Relaxed structures: LaOBr on SbI3

In the stack, the two sheets are strained by up to about 3% to share a cell.

The stack (Br30I30La30O30Sb10), relaxed in r2SCAN+rVV10:
130
Lattice="12.8401 0 0 6.42 18.8975 0 0 0 26.8934" pbc="T T F"
I 4.234 2.481 7.002
I 8.595 2.454 7.009
I 12.826 2.584 6.997
I 2.19 6.262 7.004
I 10.647 6.254 7.017
I 6.422 6.369 7.009
I 4.239 10.023 7.015
I 8.608 10.03 7.021
I 12.836 10.151 7.012
I 10.655 13.803 7.016
I 15.03 13.808 7.019
I 6.43 13.924 7.006
I 8.604 17.585 7.006
I 17.08 17.576 7.011
I 12.844 17.701 6.999
Sb 8.569 0.008 8.77
Sb 2.155 3.777 8.757
Sb 10.699 3.778 8.781
Sb 4.268 7.563 8.776
Sb 8.564 7.556 8.794
Sb 10.69 11.338 8.786
Sb 14.991 11.34 8.79
Sb 8.559 15.114 8.777
Sb 17.108 15.124 8.787
Sb 10.696 18.889 8.757
I 6.428 1.179 10.535
I 2.183 1.325 10.509
I 12.816 4.98 10.528
I 4.22 5.07 10.525
I 15.005 8.856 10.532
I 6.429 16.332 10.549
I 10.675 16.446 10.514
I 10.652 1.312 10.55
I 8.603 5.089 10.555
I 6.413 8.745 10.585
I 10.646 8.877 10.57
I 12.854 12.529 10.559
I 17.083 12.641 10.563
I 8.607 12.662 10.572
I 15.044 16.415 10.554
Br 9.944 3.322 14.144
Br 8.659 7.105 14.145
Br 12.52 8.353 14.137
Br 7.37 10.879 14.138
Br 15.065 13.404 14.142
Br 17.645 18.43 14.138
Br 2.235 0.782 14.192
Br 6.079 2.081 14.172
Br 13.816 4.572 14.175
Br 4.819 5.853 14.178
Br 3.534 9.628 14.159
Br 11.213 12.136 14.153
Br 6.082 14.643 14.155
Br 9.927 15.906 14.181
Br 13.772 17.188 14.153
La 8.657 0.802 15.785
La 12.506 2.058 15.789
La 3.522 3.322 15.792
La 7.375 4.584 15.788
La 11.224 5.84 15.783
La 15.079 7.101 15.787
La 6.091 8.362 15.784
La 9.939 9.618 15.78
La 13.793 10.879 15.782
La 4.803 12.138 15.783
La 8.654 13.396 15.783
La 12.507 14.656 15.787
La 16.359 15.915 15.783
La 7.369 17.174 15.79
La 11.224 18.436 15.791
O 0.306 0.168 17.038
O 6.731 0.171 17.024
O 4.163 1.43 17.038
O 10.582 1.429 17.024
O 1.592 2.689 17.028
O 8.017 2.69 17.035
O 11.865 3.95 17.034
O 5.448 3.951 17.028
O 2.879 5.21 17.039
O 9.301 5.21 17.024
O 6.734 6.472 17.038
O 13.15 6.471 17.022
O 4.163 7.73 17.027
O 10.584 7.729 17.032
O 8.016 8.991 17.022
O 14.434 8.99 17.032
O 5.448 10.25 17.037
O 11.866 10.247 17.02
O 9.298 11.507 17.033
O 15.716 11.51 17.024
O 6.73 12.766 17.023
O 13.15 12.768 17.034
O 10.583 14.025 17.026
O 17 14.027 17.035
O 8.011 15.285 17.04
O 14.434 15.289 17.022
O 11.867 16.547 17.037
O 18.283 16.546 17.023
O 9.298 17.806 17.03
O 15.719 17.808 17.033
La 2.236 0.799 18.275
La 6.087 2.061 18.275
La 9.941 3.32 18.276
La 13.792 4.581 18.274
La 4.805 5.841 18.276
La 8.658 7.102 18.274
La 12.509 8.359 18.273
La 3.52 9.62 18.273
La 7.374 10.879 18.274
La 11.224 12.135 18.273
La 15.075 13.399 18.274
La 6.088 14.655 18.275
La 9.939 15.913 18.275
La 13.791 17.179 18.274
La 17.643 18.435 18.276
Br 8.654 0.799 19.91
Br 12.507 2.06 19.91
Br 3.52 3.319 19.911
Br 7.373 4.58 19.91
Br 11.226 5.841 19.91
Br 15.076 7.099 19.91
Br 6.088 8.36 19.911
Br 9.942 9.618 19.91
Br 13.791 10.879 19.911
Br 4.803 12.14 19.91
Br 8.659 13.395 19.91
Br 12.508 14.658 19.911
Br 16.359 15.919 19.911
Br 7.372 17.175 19.911
Br 11.223 18.439 19.91
